Relaxed point defects in Cd2ZnO3 (Imm2)

Each is one defect in a periodic cell, named by the atoms that it adds and removes. Nearby atoms may have rearranged, and its site needn't be the most stable one. Unless it was free, the lattice is the bulk crystal's, which may come from another functional.

Ag in place of one Cd atom (AgCd17O27Zn9, charge -1), relaxed in r2SCAN:
54
Lattice="-10.2661 0 0 -5.133 -5.2081 -7.3816 -5.133 -5.2081 7.3816" pbc="T T T"
Zn -11.966 -5.208 -7.367
Zn -8.539 -5.211 -7.367
O -13.666 -5.231 -6.33
O -10.248 -5.206 -6.332
O -6.824 -5.231 -6.339
Cd -6.815 -3.52 -4.954
Cd -13.698 -6.905 -4.917
Cd -10.265 -6.897 -4.917
Cd -6.824 -6.903 -4.92
O -11.981 -6.81 -3.571
O -8.535 -6.804 -3.576
O -12.001 -3.588 -3.615
O -8.543 -3.592 -3.597
O -5.119 -3.595 -3.557
O -15.392 -6.797 -3.536
Zn -11.962 -5.191 -2.464
Zn -8.55 -5.196 -2.453
Cd -18.801 -8.682 -2.448
Cd -15.386 -8.687 -2.424
Zn -5.118 -5.188 -2.422
O -10.252 -5.16 -1.506
O -13.666 -5.184 -1.412
O -6.834 -5.184 -1.416
O -10.237 -8.984 -1.18
O -17.091 -8.783 -1.069
O -13.675 -8.788 -1.069
O -10.265 -1.719 -1.063
O -6.844 -1.6 -1.115
O -3.417 -1.602 -1.113
Ag -10.474 -7.015 -0.09
Cd -13.643 -6.873 0.015
Cd -6.937 -6.872 0.013
Cd -10.258 -3.654 0.027
Cd -13.675 -3.496 -0.003
Cd -6.85 -3.496 -0.007
Zn -10.246 -0.081 0.007
O -15.419 -6.779 1.323
O -8.587 -6.782 1.384
O -11.979 -3.586 1.383
O -8.534 -3.586 1.383
O -5.126 -3.581 1.356
O -12.069 -6.788 1.503
Cd -15.401 -8.678 2.425
Cd -8.592 -8.683 2.386
Zn -11.976 -5.176 2.533
Zn -8.551 -5.213 2.491
Zn -5.132 -5.2 2.484
O -13.701 -5.187 3.541
O -6.831 -5.2 3.53
O -10.249 -5.158 3.551
Cd -17.087 -6.924 4.912
Cd -13.718 -6.917 4.91
Cd -10.268 -6.902 4.897
Cd -6.833 -3.488 4.938

Ag in place of one Cd atom (AgCd47O72Zn24, charge +1, atomic moments summing to 1.9 μB), relaxed in r2SCAN:
144
Lattice="10.2661 0 -9.8422 10.2661 0 9.8422 0 -10.4162 -9.8422" pbc="T T T"
O 10.267 -8.804 -15.835
Cd 10.267 -6.899 -14.744
O 5.131 -10.411 -13.71
O 15.411 -10.413 -13.706
O 8.55 -6.818 -13.386
O 11.983 -6.818 -13.385
Cd 5.128 -8.717 -12.296
Cd 8.554 -8.718 -12.296
Cd 11.988 -8.718 -12.294
Cd 15.418 -8.717 -12.293
Zn 8.55 -5.209 -12.267
Zn 11.978 -5.208 -12.267
O 6.832 -5.21 -11.245
O 10.264 -5.206 -11.239
O 13.697 -5.209 -11.245
O 3.407 -8.799 -10.928
O 6.838 -8.806 -10.931
O 10.269 -8.824 -10.935
O 13.703 -8.808 -10.93
O 17.14 -8.795 -10.928
O 10.269 -1.583 -10.939
Cd 10.264 -3.497 -9.85
Zn 0.008 -10.395 -9.83
Zn 3.427 -10.414 -9.818
Zn 17.118 -10.414 -9.822
Cd 6.822 -6.907 -9.841
Cd 10.267 -6.916 -9.846
Cd 13.71 -6.906 -9.841
Cd 6.841 -3.506 -9.848
Cd 13.688 -3.505 -9.849
O 1.707 -10.404 -8.791
O 18.84 -10.398 -8.793
O 5.084 -6.819 -8.488
O 8.545 -6.814 -8.486
O 11.99 -6.818 -8.485
O 15.45 -6.817 -8.488
O 8.554 -3.589 -8.482
O 11.975 -3.593 -8.483
Cd 1.707 -8.742 -7.356
Cd 5.136 -8.718 -7.389
Cd 8.559 -8.719 -7.4
Cd 11.978 -8.724 -7.399
Cd 15.401 -8.717 -7.389
Cd 18.833 -8.73 -7.364
Zn 5.125 -5.209 -7.37
Zn 8.553 -5.203 -7.369
Zn 11.979 -5.207 -7.37
Zn 15.405 -5.207 -7.37
Cd 8.558 -1.693 -7.391
Cd 11.983 -1.7 -7.389
O 3.412 -5.216 -6.331
O 6.835 -5.206 -6.34
O 10.266 -5.199 -6.338
O 13.695 -5.204 -6.34
O 17.118 -5.215 -6.331
O 3.424 -8.808 -6.013
O 6.847 -8.816 -6.03
O 10.268 -8.808 -6.03
O 13.691 -8.815 -6.029
O 17.117 -8.804 -6.018
O 6.852 -1.607 -6.014
O 10.269 -1.606 -6.02
O 13.685 -1.607 -6.009
Cd 3.425 -6.908 -4.913
Cd 6.833 -6.913 -4.947
Cd 10.266 -6.906 -4.948
Cd 13.699 -6.911 -4.948
Cd 17.108 -6.908 -4.913
Cd 3.426 -3.513 -4.92
Cd 6.851 -3.511 -4.928
Cd 10.266 -3.505 -4.93
Cd 13.678 -3.511 -4.925
Cd 17.103 -3.513 -4.917
Zn 6.843 0.001 -4.893
Zn 10.268 -0.008 -4.889
Zn 13.697 0 -4.885
O 8.556 -0.004 -3.862
O 11.981 -0.005 -3.86
O 5.142 -6.824 -3.555
O 8.55 -6.818 -3.585
O 11.983 -6.819 -3.585
O 15.391 -6.823 -3.556
O 5.143 -3.606 -3.558
O 15.386 -3.607 -3.555
O 1.72 -3.599 -3.545
O 8.562 -3.608 -3.547
O 11.966 -3.611 -3.543
O 18.811 -3.599 -3.545
Cd 8.554 -8.707 -2.491
Cd 12 -8.709 -2.497
Zn 8.539 -5.226 -2.458
Zn 11.983 -5.23 -2.455
Cd 1.717 -1.694 -2.465
Cd 5.131 -1.702 -2.471
Cd 8.558 -1.699 -2.459
Cd 11.979 -1.7 -2.457
Cd 15.404 -1.703 -2.466
Cd 18.822 -1.694 -2.467
Zn 5.137 -5.216 -2.439
Zn 15.389 -5.217 -2.437
O 10.259 -5.282 -1.437
O 6.854 -5.215 -1.402
O 13.671 -5.222 -1.401
O 10.279 -8.798 -1.135
O 10.267 -1.655 -1.081
O 3.425 -1.602 -1.096
O 6.842 -1.608 -1.102
O 13.694 -1.609 -1.097
O 17.114 -1.603 -1.096
Cd 6.904 -6.901 0.006
Ag 10.267 -6.948 0.018
Cd 13.627 -6.907 0.009
Cd 10.262 -3.574 -0.019
Cd 6.838 -3.501 -0.007
Cd 13.689 -3.506 -0.008
Zn 6.842 -0.003 0.023
Zn 10.269 -0.023 0.018
Zn 13.698 -0.002 0.028
O 8.557 -0.009 1.047
O 11.982 -0.013 1.048
O 5.132 -0.004 1.058
O 15.413 -0.002 1.055
O 8.627 -6.797 1.404
O 11.91 -6.813 1.411
O 5.133 -3.596 1.364
O 8.558 -3.613 1.355
O 11.968 -3.62 1.353
O 15.394 -3.599 1.362
Cd 8.556 -1.707 2.447
Cd 11.979 -1.714 2.445
Zn 8.572 -5.181 2.516
Zn 11.959 -5.189 2.515
Cd 5.133 -1.701 2.463
Cd 15.404 -1.702 2.459
O 10.266 -5.19 3.549
O 6.85 -1.62 3.824
O 10.268 -1.613 3.815
O 13.688 -1.62 3.821
Cd 10.265 -3.484 4.947
Zn 6.85 -0.006 4.935
Zn 10.268 -0.001 4.925
Zn 13.689 -0.007 4.935
O 8.562 0.001 5.967
O 11.978 -0.002 5.965

Ag in place of one Cd atom (AgCd47O72Zn24, atomic moments summing to 0.9 μB), relaxed in r2SCAN:
144
Lattice="10.2661 0 -9.8422 10.2661 0 9.8422 0 -10.4162 -9.8422" pbc="T T T"
O 10.281 -8.816 -15.834
Zn 13.682 -10.41 -14.751
Cd 10.273 -6.908 -14.756
O 5.128 -10.414 -13.692
O 15.396 -10.411 -13.722
O 8.56 -6.82 -13.391
O 11.988 -6.823 -13.391
Cd 5.112 -8.71 -12.292
Cd 8.547 -8.723 -12.305
Cd 11.977 -8.723 -12.299
Cd 15.395 -8.721 -12.301
Zn 8.562 -5.212 -12.267
Zn 11.992 -5.214 -12.274
O 6.846 -5.213 -11.246
O 10.278 -5.224 -11.244
O 13.708 -5.211 -11.245
O 3.394 -8.788 -10.93
O 6.835 -8.81 -10.936
O 10.26 -8.826 -10.937
O 13.688 -8.806 -10.931
O 17.1 -8.81 -10.927
O 10.27 -1.627 -10.933
Cd 6.844 -3.506 -9.853
Zn 3.414 -10.407 -9.824
Cd 6.823 -6.91 -9.843
Cd 10.269 -6.925 -9.843
Cd 13.717 -6.907 -9.84
Cd 10.272 -3.524 -9.844
Cd 13.69 -3.505 -9.849
O 1.696 -10.397 -8.797
O 11.979 -10.411 -8.791
O 5.084 -6.815 -8.498
O 8.546 -6.83 -8.486
O 11.991 -6.815 -8.486
O 15.452 -6.82 -8.495
O 8.554 -3.618 -8.486
O 11.983 -3.595 -8.474
Cd 1.686 -8.694 -7.403
Cd 5.126 -8.714 -7.398
Cd 8.557 -8.73 -7.391
Cd 11.982 -8.711 -7.388
Cd 15.414 -8.714 -7.39
Zn 5.128 -5.209 -7.375
Zn 8.556 -5.222 -7.363
Zn 11.984 -5.209 -7.364
Zn 15.413 -5.213 -7.374
Cd 8.551 -1.732 -7.38
Cd 11.976 -1.686 -7.397
Cd 18.831 -8.796 -7.345
O 3.43 -5.202 -6.318
O 6.837 -5.215 -6.342
O 10.269 -5.211 -6.336
O 13.704 -5.215 -6.343
O 17.121 -5.217 -6.331
O 3.402 -8.802 -6.039
O 6.835 -8.815 -6.032
O 10.267 -8.807 -6.024
O 13.699 -8.815 -6.029
O 17.106 -8.823 -5.998
O 6.844 -1.622 -6.003
O 10.268 -1.616 -6.02
O 13.691 -1.599 -6.032
Cd 13.706 -3.504 -4.95
Zn 10.265 -10.412 -4.901
Zn 13.687 -10.41 -4.888
Cd 3.428 -6.913 -4.924
Cd 6.84 -6.914 -4.941
Cd 10.278 -6.908 -4.93
Cd 13.71 -6.915 -4.941
Cd 17.122 -6.914 -4.924
Cd 3.436 -3.507 -4.906
Cd 6.854 -3.528 -4.918
Cd 10.274 -3.516 -4.924
Cd 17.124 -3.513 -4.925
Zn 6.837 -0.015 -4.879
Zn 10.273 -0.019 -4.889
O 11.974 -10.398 -3.861
O 8.558 -0.016 -3.859
O 11.984 -0.01 -3.858
O 5.141 -6.824 -3.556
O 8.553 -6.816 -3.583
O 12.001 -6.819 -3.581
O 15.409 -6.821 -3.56
O 8.565 -3.615 -3.552
O 12.002 -3.594 -3.581
O 15.406 -3.601 -3.568
O 1.723 -3.597 -3.538
O 5.149 -3.611 -3.541
O 18.818 -3.599 -3.538
Cd 8.516 -8.709 -2.491
Zn 12.009 -5.208 -2.466
Cd 1.712 -1.684 -2.463
Cd 5.135 -1.706 -2.46
Cd 8.57 -1.716 -2.455
Cd 11.973 -1.714 -2.457
Cd 15.397 -1.699 -2.479
Cd 18.826 -1.687 -2.46
Cd 11.935 -8.69 -2.447
Zn 5.161 -5.224 -2.425
Zn 8.595 -5.23 -2.433
Zn 15.408 -5.209 -2.448
O 10.32 -5.219 -1.455
O 6.88 -5.231 -1.397
O 13.703 -5.198 -1.412
O 10.204 -8.842 -1.135
O 3.423 -1.603 -1.094
O 6.85 -1.617 -1.095
O 10.272 -1.648 -1.073
O 13.695 -1.603 -1.101
O 17.104 -1.609 -1.105
Cd 6.928 -6.92 0.011
Ag 10.244 -6.927 0.042
Cd 13.616 -6.884 -0.006
Cd 10.284 -3.583 -0.008
Cd 6.854 -3.516 -0.008
Cd 13.688 -3.498 -0.005
Zn 6.844 -0.007 0.02
Zn 10.267 -0.023 0.02
Zn 13.692 -0.001 0.027
Zn 17.105 -0.009 0.024
Zn 20.516 0 0.005
O 5.128 0 1.046
O 8.554 -0.016 1.052
O 15.399 -0.008 1.063
O 18.814 -0.033 1.055
O 11.93 -6.751 1.405
O 5.141 -3.602 1.356
O 8.566 -3.63 1.361
O 11.986 -3.577 1.377
O 15.401 -3.595 1.362
O 8.595 -6.871 1.456
Cd 5.139 -1.701 2.445
Cd 8.566 -1.723 2.446
Zn 8.579 -5.215 2.507
Zn 11.973 -5.156 2.526
Cd 11.983 -1.68 2.465
Cd 15.398 -1.704 2.468
O 10.27 -5.187 3.554
O 6.85 -1.622 3.814
O 10.267 -1.607 3.827
O 13.69 -1.61 3.842
Zn 6.842 -0.01 4.929
Cd 10.27 -3.485 4.951
O 8.546 -0.008 5.96

La in place of one Cd atom (Cd47LaO72Zn24, charge +1), loosely relaxed in r2SCAN:
144
Lattice="10.2661 0 -9.8422 10.2661 0 9.8422 0 -10.4162 -9.8422" pbc="T T T"
O 10.266 -8.79 -15.883
Zn 10.266 -10.406 -14.756
Cd 10.266 -6.906 -14.757
O 8.555 -10.389 -13.73
O 11.978 -10.389 -13.728
O 8.549 -6.817 -13.406
O 11.985 -6.818 -13.406
Cd 5.13 -8.724 -12.299
Cd 8.557 -8.71 -12.304
Cd 11.976 -8.71 -12.303
Cd 15.403 -8.725 -12.298
Zn 8.555 -5.213 -12.283
Zn 11.979 -5.214 -12.284
O 6.84 -5.209 -11.253
O 10.267 -5.211 -11.259
O 13.693 -5.207 -11.253
O 3.395 -8.789 -10.932
O 6.841 -8.807 -10.937
O 10.266 -8.782 -10.937
O 13.691 -8.808 -10.936
O 17.141 -8.793 -10.935
O 10.267 -1.651 -10.948
Cd 6.89 -6.906 -9.852
Cd 13.654 -6.905 -9.853
Zn 3.419 -10.409 -9.819
Zn 6.843 -10.412 -9.815
Zn 10.266 -10.376 -9.808
Zn 13.69 -10.413 -9.814
Zn 17.116 -10.413 -9.823
Cd 3.536 -6.902 -9.838
Cd 10.271 -6.892 -9.84
Cd 17.012 -6.905 -9.842
Cd 6.849 -3.511 -9.849
Cd 10.265 -3.535 -9.835
Cd 13.681 -3.508 -9.85
Zn 10.267 -0.058 -9.841
O 1.698 -10.393 -8.796
O 5.127 -10.401 -8.791
O 15.408 -10.403 -8.794
O 18.837 -10.395 -8.798
O 8.573 -6.816 -8.459
O 11.971 -6.817 -8.461
O 15.352 -6.821 -8.457
O 8.553 -3.605 -8.471
O 11.979 -3.603 -8.472
O 5.195 -6.82 -8.45
Cd 5.172 -8.724 -7.366
Cd 8.564 -8.718 -7.377
Cd 11.97 -8.718 -7.377
Cd 15.363 -8.724 -7.371
Zn 15.376 -5.207 -7.351
Cd 8.554 -1.7 -7.398
Cd 11.979 -1.698 -7.398
Cd 1.766 -8.762 -7.324
Cd 18.77 -8.762 -7.328
Zn 5.166 -5.204 -7.343
Zn 8.565 -5.207 -7.345
Zn 11.973 -5.208 -7.348
O 3.453 -5.202 -6.315
O 6.865 -5.207 -6.304
O 10.271 -5.203 -6.308
O 13.677 -5.208 -6.31
O 17.088 -5.207 -6.319
O 3.472 -8.798 -5.986
O 6.871 -8.808 -5.987
O 10.267 -8.809 -5.997
O 13.666 -8.806 -5.99
O 17.064 -8.797 -5.992
O 6.844 -1.585 -6.032
O 10.267 -1.588 -6.038
O 13.689 -1.584 -6.032
Cd 3.447 -6.894 -4.904
Cd 6.87 -6.903 -4.905
Cd 10.267 -6.905 -4.918
Cd 13.663 -6.901 -4.908
Cd 17.087 -6.897 -4.905
Cd 3.435 -3.498 -4.916
Cd 6.826 -3.483 -4.942
Cd 10.266 -3.482 -4.939
Cd 13.707 -3.484 -4.947
Cd 17.097 -3.504 -4.918
Zn 6.827 0.001 -4.885
Zn 13.706 0 -4.881
O 5.121 -0.009 -3.853
O 15.414 -0.011 -3.852
O 1.707 -3.619 -3.578
O 8.545 -3.558 -3.585
O 11.99 -3.559 -3.587
O 18.824 -3.621 -3.579
O 5.16 -6.824 -3.54
O 8.582 -6.812 -3.508
O 11.953 -6.813 -3.509
O 15.374 -6.824 -3.543
O 5.142 -3.598 -3.544
O 15.39 -3.6 -3.547
Cd 8.517 -8.775 -2.538
Cd 12.021 -8.776 -2.538
Zn 8.534 -5.148 -2.479
Zn 12.004 -5.148 -2.482
Cd 1.712 -1.735 -2.468
Cd 8.54 -1.666 -2.485
Cd 11.993 -1.668 -2.484
Cd 18.822 -1.737 -2.469
Zn 5.139 -5.21 -2.438
Zn 15.394 -5.211 -2.44
Cd 5.131 -1.703 -2.448
Cd 15.402 -1.707 -2.449
O 6.863 -5.21 -1.396
O 13.673 -5.211 -1.396
O 10.269 -5.095 -1.429
O 10.269 -8.87 -1.168
O 3.413 -1.601 -1.091
O 6.851 -1.606 -1.089
O 13.683 -1.607 -1.089
O 17.121 -1.605 -1.092
O 10.266 -1.532 -1.139
La 10.28 -6.903 -0.028
Cd 6.834 -3.501 0
Cd 13.696 -3.502 0.001
Cd 10.265 -3.37 -0.008
O 8.554 -0.002 1.061
O 11.978 -0.002 1.06
O 8.565 -3.633 1.347
O 11.965 -3.634 1.348
O 8.505 -6.841 1.378
O 12.044 -6.843 1.383
O 5.125 -3.608 1.363
O 15.405 -3.61 1.364
Cd 5.125 -1.698 2.437
Cd 8.545 -1.715 2.446
Cd 11.987 -1.716 2.445
Cd 15.408 -1.698 2.434
Zn 8.52 -5.202 2.516
Zn 12.022 -5.202 2.518
O 10.27 -5.238 3.478
O 6.833 -1.623 3.806
O 10.266 -1.636 3.797
O 13.7 -1.621 3.803
Cd 10.266 -3.53 4.896
Zn 6.839 -0.025 4.932
Zn 10.266 -0.03 4.916
Zn 13.697 -0.023 4.93
O 8.559 -0.057 5.947
O 11.977 -0.057 5.946

La in place of one Cd atom (Cd17LaO27Zn9, atomic moments summing to 0.5 μB), loosely relaxed in HSE06:
54
Lattice="-10.2661 0 0 -5.133 -5.2081 -7.3816 -5.133 -5.2081 7.3816" pbc="T T T"
Zn -11.974 -5.21 -7.36
Zn -8.556 -5.212 -7.36
O -13.691 -5.213 -6.316
O -10.263 -5.208 -6.317
O -6.832 -5.217 -6.319
Cd -13.688 -6.923 -4.911
Cd -10.274 -6.901 -4.918
Cd -6.861 -6.919 -4.907
Cd -13.678 -3.553 -4.89
Cd -6.858 -3.552 -4.901
Cd -10.271 -3.519 -4.929
O -15.404 -6.833 -3.558
O -11.972 -3.572 -3.57
O -8.558 -3.568 -3.579
O -5.137 -3.592 -3.565
O -11.972 -6.813 -3.534
O -8.573 -6.813 -3.529
Zn -12.004 -5.169 -2.465
Zn -8.526 -5.162 -2.473
Zn -15.4 -5.215 -2.442
O -13.681 -5.206 -1.385
O -6.849 -5.21 -1.384
O -10.263 -5.107 -1.416
O -10.263 -8.838 -1.154
O -17.121 -8.793 -1.101
O -13.682 -8.797 -1.101
O -10.269 -1.581 -1.145
O -6.851 -1.609 -1.101
O -3.426 -1.611 -1.102
Cd -17.029 -6.912 -0.01
Cd -13.747 -6.912 -0.012
La -10.254 -6.896 -0.032
Cd -13.707 -3.496 0.002
Cd -6.843 -3.495 0
Cd -10.28 -3.392 0.01
Zn -10.263 -0.027 0.02
O -8.568 -3.61 1.347
O -15.388 -6.821 1.384
O -11.999 -6.838 1.36
O -8.507 -6.84 1.369
O -11.979 -3.603 1.352
O -5.141 -3.58 1.365
Zn -11.992 -5.198 2.498
Zn -8.528 -5.196 2.503
Zn -5.13 -5.195 2.476
O -13.686 -5.224 3.509
O -10.259 -5.234 3.501
O -6.832 -5.216 3.516
Cd -13.678 -6.905 4.914
Cd -10.275 -6.916 4.932
Cd -6.867 -6.904 4.916
Cd -13.646 -3.54 4.866
Cd -10.269 -3.53 4.912
Cd -6.887 -3.532 4.878
